Relaxed point defects in Bi2NiO4 (P4/ncc)

Each is one defect in a periodic cell, named by the atoms that it adds and removes. Nearby atoms may have rearranged, and its site needn't be the most stable one. Unless it was free, the lattice is the bulk crystal's, which may come from another functional.

One Ni vacancy (Bi16Ni7O32, charge -2), loosely relaxed in r2SCAN:
55
Lattice="0 8.2987 -5.9239 8.2987 0 -5.9239 -8.2987 0 -5.9239" pbc="T T T"
O -2.896 7.899 -15.378
O -0.387 7.004 -15.252
Bi -0.759 3.415 -13.355
Bi 0.689 7.584 -13.307
O -0.404 5.391 -12.463
O -3.749 7.056 -12.46
O -2.904 4.54 -12.37
Ni -2.077 6.222 -12.358
O 4.538 7.05 -12.367
O -1.25 7.905 -12.364
O 0.012 2.874 -11.312
O 2.873 4.133 -11.313
Bi -0.558 0.659 -10.438
Bi 4.699 3.491 -10.438
Bi 0.658 4.701 -10.438
Bi -4.813 7.743 -10.436
Bi -3.417 3.457 -10.335
Bi 3.458 7.564 -10.334
O 7.04 4.545 -9.453
O -3.754 5.404 -9.456
O -0.4 7.041 -9.453
O -1.296 4.534 -9.329
O 4.532 5.443 -9.331
Ni -2.077 6.223 -9.341
Ni 6.222 6.223 -9.338
O -2.858 7.914 -9.332
O 2.929 0.419 -8.366
O 0.418 1.218 -8.369
Ni -6.226 2.074 -8.407
Ni 2.073 2.074 -8.38
O 3.729 2.93 -8.367
O 1.216 3.729 -8.368
O -4.563 2.931 -8.342
O -7.083 3.737 -8.344
Bi -3.393 0.731 -7.435
Bi 4.863 0.69 -7.384
Bi -0.717 3.457 -7.383
Bi -4.885 4.907 -7.431
Bi 3.454 4.865 -7.385
Bi 0.727 7.541 -7.432
O -2.909 4.55 -6.539
O -1.246 7.895 -6.536
O -0.395 5.396 -6.443
Ni -2.078 6.222 -6.433
O -7.027 0.016 -5.391
O 1.209 0.411 -5.39
O 3.736 1.209 -5.39
O -4.169 1.274 -5.392
Ni 2.073 2.074 -5.426
O 0.41 2.938 -5.388
O 2.938 3.737 -5.389
Bi -0.734 0.688 -4.41
Bi 0.687 4.881 -4.411
O 2.929 0.411 -2.419
O 0.41 1.216 -2.42

One Bi vacancy (Bi15Ni8O32, charge -3), loosely relaxed in r2SCAN:
55
Lattice="0 8.2987 -5.9239 8.2987 0 -5.9239 -8.2987 0 -5.9239" pbc="T T T"
O -0.402 7.04 -15.416
O -2.92 7.899 -15.342
Bi -0.637 3.384 -13.322
Bi 0.63 7.672 -13.175
O -1.389 7.906 -12.569
O -2.94 4.531 -12.364
Ni -2.113 6.215 -12.363
O -3.808 7.027 -12.407
O 4.537 7.082 -12.39
O 7.032 7.922 -12.389
O -0.431 5.392 -12.324
Ni 2.082 2.081 -11.347
O 0.402 2.923 -11.319
O 2.955 3.741 -11.343
Bi -0.679 0.684 -10.367
Bi 4.881 3.42 -10.367
Bi -3.447 3.45 -10.368
Bi 3.35 7.701 -10.418
Bi 0.6 4.95 -10.317
Bi -4.858 7.612 -10.347
O -1.308 4.465 -9.409
O 7.072 4.541 -9.424
O 4.562 5.347 -9.393
O -3.786 5.391 -9.415
Ni 6.222 6.22 -9.39
O -2.935 7.851 -9.361
Ni -2.079 6.183 -9.321
O -0.357 6.835 -9.297
O 2.918 0.422 -8.395
Ni -6.213 2.116 -8.374
Ni 2.067 2.085 -8.423
O -4.529 2.944 -8.373
O 3.74 2.918 -8.388
O 0.38 1.269 -8.346
O -7.024 3.811 -8.33
O 1.22 3.764 -8.345
Bi 0.631 7.672 -7.562
Bi 4.91 0.669 -7.493
Bi -3.381 0.641 -7.414
Bi -4.855 4.859 -7.392
Bi 3.444 4.856 -7.42
Bi -0.666 3.391 -7.32
O -2.915 4.562 -6.424
O -0.419 5.384 -6.417
Ni -2.082 6.235 -6.39
O 1.464 0.36 -5.514
Ni 2.119 2.081 -5.491
O 0.451 2.939 -5.451
O -4.537 1.23 -5.39
O 3.836 1.31 -5.403
O 2.911 3.789 -5.397
O -7.037 0.405 -5.322
Bi 0.693 4.862 -4.464
O 2.909 0.434 -2.489
O 0.394 1.392 -2.243

One interstitial O atom (Bi16Ni8O33, charge -2), loosely relaxed in r2SCAN:
57
Lattice="0 8.2987 -5.9239 8.2987 0 -5.9239 -8.2987 0 -5.9239" pbc="T T T"
O -2.868 7.878 -15.418
O -0.405 7.02 -15.345
Bi -0.698 3.401 -13.33
Bi 0.723 7.586 -13.348
O -2.896 4.497 -12.368
O -0.38 5.347 -12.399
O 4.515 7.062 -12.398
O -1.215 7.819 -12.373
O 7.034 7.913 -12.361
Ni -2.055 6.167 -12.307
O -3.722 7.028 -12.266
Ni 2.024 2.033 -11.385
O 2.881 3.7 -11.434
O 0.352 2.871 -11.316
Bi 4.866 3.368 -10.476
Bi -0.736 0.672 -10.355
Bi -3.425 3.442 -10.356
Bi 0.668 4.832 -10.329
Bi -4.848 7.555 -10.347
Bi 3.467 7.582 -10.336
O -1.301 4.53 -9.494
O 7.05 4.502 -9.406
O -3.763 5.392 -9.425
O 4.497 5.433 -9.379
Ni -2.071 6.214 -9.366
Ni 6.204 6.195 -9.367
O -0.364 6.974 -9.37
O -2.914 7.91 -9.411
O 0.367 1.222 -8.357
Ni -6.22 2.046 -8.39
Ni 2.06 2.068 -8.391
O -4.529 2.894 -8.354
O 1.291 3.772 -8.378
O 2.885 0.377 -8.343
O 3.744 2.837 -8.253
O -7.048 3.735 -8.339
Bi 4.831 0.713 -7.405
Bi -4.891 4.827 -7.423
Bi 3.444 4.806 -7.427
Bi 0.688 7.604 -7.421
Bi -3.399 0.709 -7.296
Bi -0.765 3.4 -7.28
O -2.946 4.592 -6.453
Ni -2.108 6.246 -6.376
O -0.443 5.384 -6.331
O -2.078 2.06 -5.907
O 1.254 0.416 -5.512
Ni 2.113 2.082 -5.46
O -7.087 0.356 -5.356
O -4.62 1.199 -5.394
O 3.782 1.24 -5.399
O 0.459 2.918 -5.383
O 2.926 3.76 -5.357
Bi -0.734 0.743 -4.553
Bi 0.688 4.862 -4.413
O 2.852 0.344 -2.456
O 0.397 1.27 -2.334

One interstitial Bi atom (Bi17Ni8O32, charge +1), loosely relaxed in r2SCAN:
57
Lattice="0 8.2987 -5.9239 8.2987 0 -5.9239 -8.2987 0 -5.9239" pbc="T T T"
O -0.453 7.048 -15.484
O -2.868 7.935 -15.392
Bi 0.723 7.545 -13.554
Bi -0.799 3.43 -13.264
O 4.502 7.079 -12.561
O -1.22 7.873 -12.523
O -2.968 4.59 -12.378
O -0.447 5.387 -12.363
Ni -2.099 6.241 -12.359
O -3.752 7.112 -12.418
O 6.952 7.864 -12.258
O 2.764 3.822 -11.386
Ni 1.98 2.116 -11.338
O 0.292 2.923 -11.268
O 1.194 0.432 -11.116
Bi 3.621 7.544 -10.581
Bi -4.922 7.623 -10.455
Bi -3.473 3.512 -10.391
Bi 4.683 3.572 -10.397
Bi -0.814 0.785 -10.325
Bi 0.627 4.872 -10.343
O -2.855 7.953 -9.654
O -3.815 5.466 -9.468
O -1.342 4.516 -9.392
O 6.973 4.506 -9.403
O 4.458 5.49 -9.411
Ni 6.195 6.229 -9.401
Ni -2.09 6.222 -9.333
O -0.375 6.826 -9.032
O 2.931 0.433 -8.51
Ni 2.043 2.101 -8.473
O 0.365 1.243 -8.429
O -4.649 2.927 -8.426
O 1.199 3.772 -8.364
O 3.701 2.951 -8.343
O -7.16 3.712 -8.29
Ni -6.3 2.069 -8.202
Bi -3.568 0.753 -7.526
Bi 4.839 0.787 -7.524
Bi -4.945 4.87 -7.497
Bi -0.747 3.441 -7.439
Bi 3.39 4.903 -7.388
Bi 0.626 7.428 -6.988
O -3.024 4.542 -6.51
Ni -2.176 6.198 -6.405
O -0.52 5.33 -6.349
O 1.607 0.367 -6.012
Ni 2.18 2.088 -5.683
O -4.642 1.283 -5.455
O 3.908 1.333 -5.53
O 0.421 2.811 -5.5
O 2.865 3.797 -5.402
Bi -1.693 1.066 -5.061
Bi 0.631 4.727 -4.416
Bi 0.749 0.298 -3.926
O 2.818 0.374 -2.396
O 0.373 1.236 -1.881

O in place of one Ni atom (Bi16Ni7O33, charge -2), loosely relaxed in r2SCAN:
56
Lattice="0 8.2987 -5.9239 8.2987 0 -5.9239 -8.2987 0 -5.9239" pbc="T T T"
O -2.881 7.867 -15.333
O -0.374 6.896 -15.155
Bi -0.74 3.477 -13.414
Bi 0.737 7.603 -13.261
O -3.729 7.064 -12.463
O -2.88 4.554 -12.38
O -0.372 5.412 -12.405
O 4.567 7.08 -12.366
O -1.23 7.925 -12.363
Ni -2.054 6.242 -12.343
O 0.905 1.964 -11.432
O 2.838 4.231 -11.321
O -0.104 3.05 -11.172
O -7.032 7.737 -11.25
Bi -0.464 0.499 -10.451
Bi 4.646 3.49 -10.472
Bi 0.706 4.911 -10.351
Bi -4.773 7.727 -10.424
Bi -3.407 3.472 -10.336
Bi 3.49 7.591 -10.332
O -3.733 5.431 -9.461
O -0.388 7.056 -9.53
O 7.025 4.495 -9.449
O -1.263 4.592 -9.36
Ni -2.061 6.263 -9.359
O 4.518 5.44 -9.344
Ni 6.213 6.181 -9.302
O -2.805 7.971 -9.317
O 0.448 1.201 -8.359
Ni -6.216 2.099 -8.418
Ni 2.095 2.083 -8.388
O 3.742 2.949 -8.375
O 1.233 3.748 -8.387
O -7.062 3.772 -8.352
O 2.959 0.436 -8.343
O -4.557 2.959 -8.346
Bi -4.886 4.943 -7.455
Bi 0.754 7.529 -7.496
Bi -3.384 0.748 -7.434
Bi 4.894 0.725 -7.376
Bi -0.698 3.44 -7.425
Bi 3.471 4.88 -7.383
O -2.918 4.564 -6.555
O -1.218 7.888 -6.6
O -0.394 5.384 -6.488
Ni -2.064 6.226 -6.466
O 1.234 0.436 -5.377
O 3.766 1.246 -5.361
O -4.215 1.277 -5.418
Ni 2.091 2.098 -5.43
O 0.413 2.94 -5.438
O 2.95 3.766 -5.387
Bi 0.683 4.923 -4.465
Bi -0.719 0.748 -4.43
O 0.419 1.23 -2.474
O 2.944 0.436 -2.425

O in place of one Bi atom (Bi15Ni8O33, charge -3), loosely relaxed in r2SCAN:
56
Lattice="0 8.2987 -5.9239 8.2987 0 -5.9239 -8.2987 0 -5.9239" pbc="T T T"
O -0.404 7.051 -15.428
O -2.911 7.916 -15.328
Bi -0.633 3.437 -13.361
Bi 0.633 7.641 -13.205
O -1.38 7.891 -12.568
O -2.952 4.533 -12.381
Ni -2.116 6.21 -12.365
O -3.812 7.027 -12.409
O 4.544 7.091 -12.362
O -0.423 5.394 -12.326
O 7.037 7.941 -12.349
Ni 2.079 2.087 -11.329
O 0.396 2.925 -11.31
O 2.947 3.745 -11.325
O 1.236 0.428 -11.228
Bi -3.466 3.422 -10.397
Bi 4.884 3.421 -10.365
Bi -4.928 7.593 -10.37
Bi 3.344 7.731 -10.409
Bi -0.739 0.69 -10.344
Bi 0.637 4.846 -10.345
O 7.087 4.549 -9.463
O -3.919 5.349 -9.462
O -0.543 6.662 -9.462
O -1.341 4.416 -9.44
O 4.569 5.347 -9.401
Ni -2.23 6.101 -9.382
Ni 6.227 6.225 -9.4
O -3.028 7.776 -9.383
O -0.275 8.076 -9.327
O 2.903 0.409 -8.413
Ni 2.053 2.072 -8.427
O 3.727 2.915 -8.399
O 1.2 3.741 -8.353
O 0.368 1.253 -8.348
Ni -6.127 2.218 -8.307
O -4.426 2.967 -8.347
O -6.967 3.91 -8.33
Bi 4.912 0.642 -7.529
Bi -3.357 0.648 -7.379
Bi -4.835 4.885 -7.394
Bi 3.439 4.86 -7.438
Bi 0.716 7.829 -7.445
Bi -0.702 3.388 -7.33
O -0.411 5.384 -6.452
O -2.895 4.572 -6.411
Ni -2.067 6.245 -6.382
O 1.519 0.349 -5.593
Ni 2.123 2.082 -5.53
O 0.449 2.932 -5.463
O -4.552 1.222 -5.376
O 3.85 1.321 -5.424
O 2.894 3.785 -5.43
Bi 0.72 4.866 -4.504
O 2.92 0.49 -2.44
O 0.534 1.584 -1.975

O in place of one Bi atom (Bi15Ni8O33, charge -5), loosely relaxed in r2SCAN:
56
Lattice="0 8.2987 -5.9239 8.2987 0 -5.9239 -8.2987 0 -5.9239" pbc="T T T"
O -0.384 7.018 -15.394
Bi -0.646 3.342 -13.318
Bi 0.678 7.683 -13.136
O -1.375 7.795 -12.554
O -0.384 5.34 -12.387
O 4.534 7.089 -12.413
O 7.042 7.961 -12.361
O -2.887 4.424 -12.346
Ni -2.082 6.115 -12.326
O -3.769 6.935 -12.194
O 3.008 3.633 -11.414
Ni 2.093 2.003 -11.33
O 0.431 2.872 -11.327
O 1.259 0.349 -11.184
Bi 4.991 3.296 -10.469
Bi 3.402 7.659 -10.354
Bi -0.707 0.655 -10.336
Bi -3.397 3.398 -10.335
Bi 0.667 4.883 -10.316
Bi -4.852 7.499 -10.26
O -1.297 4.471 -9.571
O 5.45 7.883 -9.528
O 7.103 4.509 -9.403
O -3.738 5.351 -9.38
Ni 6.227 6.198 -9.384
O 4.553 5.374 -9.347
Ni -2.037 6.164 -9.327
O -0.297 6.792 -9.263
O -2.927 7.831 -9.31
Ni -6.21 2.062 -8.37
Ni 2.091 2.078 -8.383
O 1.373 3.806 -8.425
O 2.908 0.388 -8.31
O 0.367 1.276 -8.286
O 3.778 2.819 -8.254
O -4.503 2.892 -8.334
O -7.005 3.768 -8.297
Bi 3.481 4.804 -7.453
Bi 0.687 7.651 -7.523
Bi 4.908 0.701 -7.448
Bi -4.859 4.812 -7.367
Bi -3.266 0.626 -7.194
Bi -0.701 3.376 -7.204
O -2.905 4.633 -6.387
O -0.421 5.43 -6.27
Ni -2.083 6.285 -6.342
O -2.112 2.118 -6.032
O 1.461 0.387 -5.483
O 3.85 1.294 -5.361
Ni 2.154 2.101 -5.444
O 0.525 3.002 -5.421
O -4.555 1.138 -5.288
O 2.963 3.79 -5.317
Bi 0.733 4.921 -4.409
O 2.802 0.344 -2.52
O 0.392 1.355 -2.237

Ni in place of one Bi atom (Bi15Ni9O32, charge -1), loosely relaxed in r2SCAN:
56
Lattice="0 8.2987 -5.9239 8.2987 0 -5.9239 -8.2987 0 -5.9239" pbc="T T T"
O -0.436 7.131 -15.298
O -2.923 7.929 -15.337
Bi -0.704 3.426 -13.398
Bi 0.757 7.683 -13.325
O -2.839 4.553 -12.409
O -0.328 5.319 -12.44
O 4.479 7.087 -12.39
O 6.995 7.926 -12.359
O -3.626 7.076 -12.263
Ni -1.942 6.219 -12.209
O -0.967 7.802 -11.957
Ni 2.029 2.078 -11.385
O 0.363 2.916 -11.336
O 2.881 3.744 -11.308
Bi -0.747 0.743 -10.372
Bi -3.449 3.444 -10.375
Bi 4.842 3.45 -10.374
Bi -4.872 7.597 -10.372
Bi 3.434 7.665 -10.397
Ni 0.007 8.284 -10.375
Bi 0.625 4.858 -10.348
O -1.326 4.496 -9.429
O 7.056 4.588 -9.392
O -3.866 5.348 -9.407
O 4.549 5.411 -9.44
Ni 6.214 6.263 -9.362
Ni -2.185 6.178 -9.314
O -3.027 7.842 -9.333
O -0.551 6.945 -9.244
Ni -6.226 1.934 -8.537
O -7.082 3.618 -8.483
O 2.87 0.468 -8.395
O 0.366 1.301 -8.389
Ni 2.05 2.143 -8.423
O 3.73 2.971 -8.376
O 1.207 3.816 -8.357
O -4.561 2.83 -8.337
Bi 4.864 0.697 -7.474
Bi -3.433 0.699 -7.351
Bi -4.917 4.779 -7.417
Bi 3.51 4.911 -7.407
Bi 0.616 7.53 -7.425
Bi -0.699 3.43 -7.349
O -2.975 4.561 -6.448
O -0.472 5.422 -6.428
Ni -2.148 6.242 -6.4
O 1.344 0.546 -5.582
O -7.138 0.43 -5.451
Ni 2.113 2.179 -5.509
O 0.449 3.021 -5.488
O -4.594 1.237 -5.431
O 3.794 1.317 -5.394
O 2.944 3.86 -5.417
Bi 0.695 4.866 -4.453
O 0.489 0.959 -2.865
O 2.973 0.322 -2.382

Bi in place of one O atom (Bi17Ni8O31, charge +1), loosely relaxed in r2SCAN:
56
Lattice="0 8.2987 -5.9239 8.2987 0 -5.9239 -8.2987 0 -5.9239" pbc="T T T"
O -0.339 6.96 -15.329
O -2.847 7.853 -15.278
Bi 0.79 7.5 -13.324
O -0.43 5.194 -12.825
O -2.882 4.422 -12.425
Ni -2.02 6.077 -12.407
O 4.535 7.053 -12.371
O -1.15 7.731 -12.371
O -3.678 6.987 -12.337
O 7.016 7.938 -12.275
Ni 2.052 2.186 -11.366
O 1.161 0.543 -11.266
O 2.91 3.847 -11.323
Bi -0.046 3.479 -11.235
Bi 4.783 3.401 -10.427
Bi -4.824 7.602 -10.368
Bi 3.514 7.618 -10.351
Bi -3.471 3.432 -10.326
Bi -0.804 0.567 -10.204
O 7.073 4.577 -9.855
Bi 1.021 5.411 -9.521
O -3.768 5.405 -9.414
O 4.582 5.353 -9.416
Ni 6.256 6.173 -9.439
O -2.919 7.914 -9.413
Ni -2.105 6.243 -9.278
O -0.467 7.101 -9.335
O -1.171 4.661 -9.106
O -7.106 3.722 -8.568
Ni -6.22 2.08 -8.46
O 2.904 0.368 -8.366
Ni 2.043 2.027 -8.394
O 3.71 2.889 -8.42
O 0.393 1.147 -8.281
O -4.553 2.909 -8.348
Bi 7.384 3.388 -8.095
O 1.213 3.673 -8.126
Bi 4.845 0.696 -7.411
Bi 3.526 4.824 -7.402
Bi -4.856 4.865 -7.408
Bi -3.443 0.657 -7.335
Bi -0.801 3.427 -7.278
Bi 0.72 7.787 -7.243
O -2.909 4.563 -6.48
O -0.383 5.409 -6.487
Ni -2.076 6.24 -6.386
Ni 2.115 2.035 -5.453
O 1.3 0.331 -5.402
O -4.475 1.213 -5.406
O 3.82 1.26 -5.372
O 0.446 2.871 -5.383
O 2.923 3.717 -5.404
Bi 0.864 4.868 -4.622
Bi -0.677 0.644 -4.55
O 0.395 1.261 -2.527
O 2.924 0.397 -2.39

Bi in place of one O atom (Bi17Ni8O31, charge -1), loosely relaxed in r2SCAN:
56
Lattice="0 8.2987 -5.9239 8.2987 0 -5.9239 -8.2987 0 -5.9239" pbc="T T T"
O -2.824 7.772 -15.245
O -0.286 6.367 -14.816
Bi -0.811 4.212 -13.688
Bi 0.792 7.611 -13.074
O -3.769 7.116 -12.416
O -2.928 4.689 -12.274
O 4.595 7.104 -12.338
O -1.262 8.058 -12.333
Ni -2.084 6.387 -12.187
O -0.338 5.698 -12.083
Ni 2.096 1.907 -11.426
O 2.784 3.685 -11.38
Bi -0.266 2.649 -11.299
Bi 4.759 3.378 -10.484
Bi -3.441 3.54 -10.324
Bi -4.8 7.617 -10.338
Bi 3.51 7.603 -10.336
Bi -0.59 0.035 -10.232
Bi 0.771 5.055 -10.131
O 4.47 5.351 -9.538
Ni 6.209 6.009 -9.462
O -0.442 7.127 -9.456
O -2.871 8.027 -9.365
O -1.278 4.695 -9.269
O -3.794 5.478 -9.331
Ni -2.105 6.333 -9.266
O -7.034 3.866 -8.561
Ni -6.25 2.148 -8.452
Ni 2.094 2.036 -8.366
O 3.771 2.916 -8.351
O 2.98 0.404 -8.33
O 0.437 1.149 -8.281
O -4.583 2.967 -8.343
O 1.258 3.71 -8.237
Bi -0.742 3.389 -7.452
Bi 0.775 7.617 -7.524
Bi -3.424 0.751 -7.415
Bi 4.923 0.761 -7.353
Bi -4.927 4.881 -7.392
Bi 3.452 4.856 -7.43
O -0.395 5.371 -6.632
O -2.969 4.543 -6.508
Ni -2.065 6.204 -6.479
O -1.192 7.855 -6.539
O -6.874 0.153 -5.475
O 0.459 2.852 -5.49
O 2.933 3.757 -5.473
O -4.384 1.222 -5.423
Ni 2.135 2.064 -5.444
O 3.827 1.264 -5.34
O 1.278 0.413 -5.23
Bi 0.779 4.837 -4.687
Bi -0.717 0.851 -4.381
O -1.342 4.409 -4.152
O 0.391 1.28 -2.46
O 2.913 0.462 -2.444

Bi in place of one O atom (Bi17Ni8O31, charge +2, atomic moments summing to 1 μB), loosely relaxed in r2SCAN:
56
Lattice="0 8.2987 -5.9239 8.2987 0 -5.9239 -8.2987 0 -5.9239" pbc="T T T"
O -0.342 6.986 -15.35
O -2.824 7.876 -15.282
Bi 0.793 7.534 -13.367
O -0.428 5.197 -12.809
O -2.863 4.426 -12.374
Ni -2.014 6.093 -12.407
O 4.536 7.058 -12.395
O -1.142 7.746 -12.39
O -3.664 6.997 -12.336
O 7.018 7.916 -12.292
O 1.141 0.548 -11.261
Ni 2.013 2.216 -11.225
O 2.861 3.918 -11.222
Bi -0.2 3.654 -11.123
Bi 4.799 3.429 -10.433
Bi -4.797 7.599 -10.375
Bi 3.557 7.657 -10.366
Bi -3.535 3.394 -10.286
Bi -0.823 0.581 -10.243
O 7.068 4.573 -9.824
Bi 1.279 5.461 -9.605
O -3.816 5.398 -9.412
O 4.597 5.37 -9.389
Ni 6.264 6.189 -9.43
O -2.879 7.863 -9.4
Ni -2.102 6.157 -9.312
O -0.403 6.967 -9.347
O -1.315 4.479 -9.224
Ni 2.058 2.064 -8.471
O -7.112 3.697 -8.532
O 2.915 0.408 -8.402
Ni -6.231 2.063 -8.397
O 3.719 2.907 -8.426
O -5.368 0.395 -8.29
O 0.409 1.191 -8.329
O -4.584 2.911 -8.29
O 1.215 3.712 -8.214
Bi 7.393 3.374 -8.084
Bi 4.866 0.699 -7.441
Bi 3.561 4.841 -7.372
Bi -4.871 4.899 -7.403
Bi -3.434 0.684 -7.316
Bi -0.786 3.403 -7.316
Bi 0.733 7.743 -7.22
O -2.929 4.558 -6.494
O -0.394 5.383 -6.516
Ni -2.083 6.226 -6.406
Ni 2.094 2.028 -5.466
O 1.309 0.314 -5.418
O -4.45 1.225 -5.387
O 3.81 1.277 -5.412
O 0.423 2.852 -5.391
O 2.881 3.715 -5.402
Bi 0.845 4.852 -4.631
Bi -0.663 0.567 -4.522
O 0.398 1.224 -2.482

Bi in place of one Ni atom (Bi17Ni7O32, charge +1), relaxed in r2SCAN:
56
Lattice="0 8.2987 -5.9239 8.2987 0 -5.9239 -8.2987 0 -5.9239" pbc="T T T"
O -2.883 7.899 -15.369
O -0.405 7.006 -15.255
Bi -0.833 3.464 -13.355
Bi 0.718 7.628 -13.327
O -2.908 4.533 -12.361
O -0.414 5.411 -12.447
O -3.737 7.04 -12.445
O 4.532 7.057 -12.358
O -1.243 7.916 -12.357
O 7.038 7.886 -12.445
Ni -2.076 6.225 -12.349
Bi 2.074 2.079 -11.603
O 0.004 2.98 -11.276
O 2.978 4.144 -11.277
Bi -0.785 0.557 -10.389
Bi 4.93 3.596 -10.392
Bi 0.553 4.933 -10.391
Bi -4.705 7.517 -10.391
Bi -3.45 3.437 -10.338
Bi 3.435 7.601 -10.338
O 7.03 4.55 -9.445
O -3.751 5.418 -9.447
O -0.401 7.031 -9.445
O -1.295 4.554 -9.331
O 4.552 5.444 -9.335
Ni -2.076 6.225 -9.318
Ni 6.223 6.225 -9.317
O -2.856 7.896 -9.334
Ni 2.075 2.075 -8.508
O 2.907 0.403 -8.414
O 0.403 1.242 -8.415
Ni -6.224 2.076 -8.371
O 3.746 2.909 -8.414
O 1.241 3.747 -8.415
O -5.342 0.424 -8.312
O -4.572 2.957 -8.311
O -7.106 3.728 -8.312
Bi -3.317 0.687 -7.432
Bi 4.821 0.718 -7.405
Bi -0.672 3.432 -7.404
Bi 3.429 4.823 -7.406
Bi -4.835 4.982 -7.431
Bi 0.686 7.465 -7.434
O -2.889 4.562 -6.523
O -0.383 5.392 -6.434
Ni -2.075 6.225 -6.425
O -7.129 0.009 -5.354
O 1.236 0.408 -5.378
O -4.159 1.173 -5.354
O 3.743 1.236 -5.377
Ni 2.075 2.076 -5.414
O 0.407 2.914 -5.376
O 2.914 3.744 -5.377
Bi -0.697 0.711 -4.414
Bi 0.712 4.849 -4.414
O 0.423 1.194 -2.388
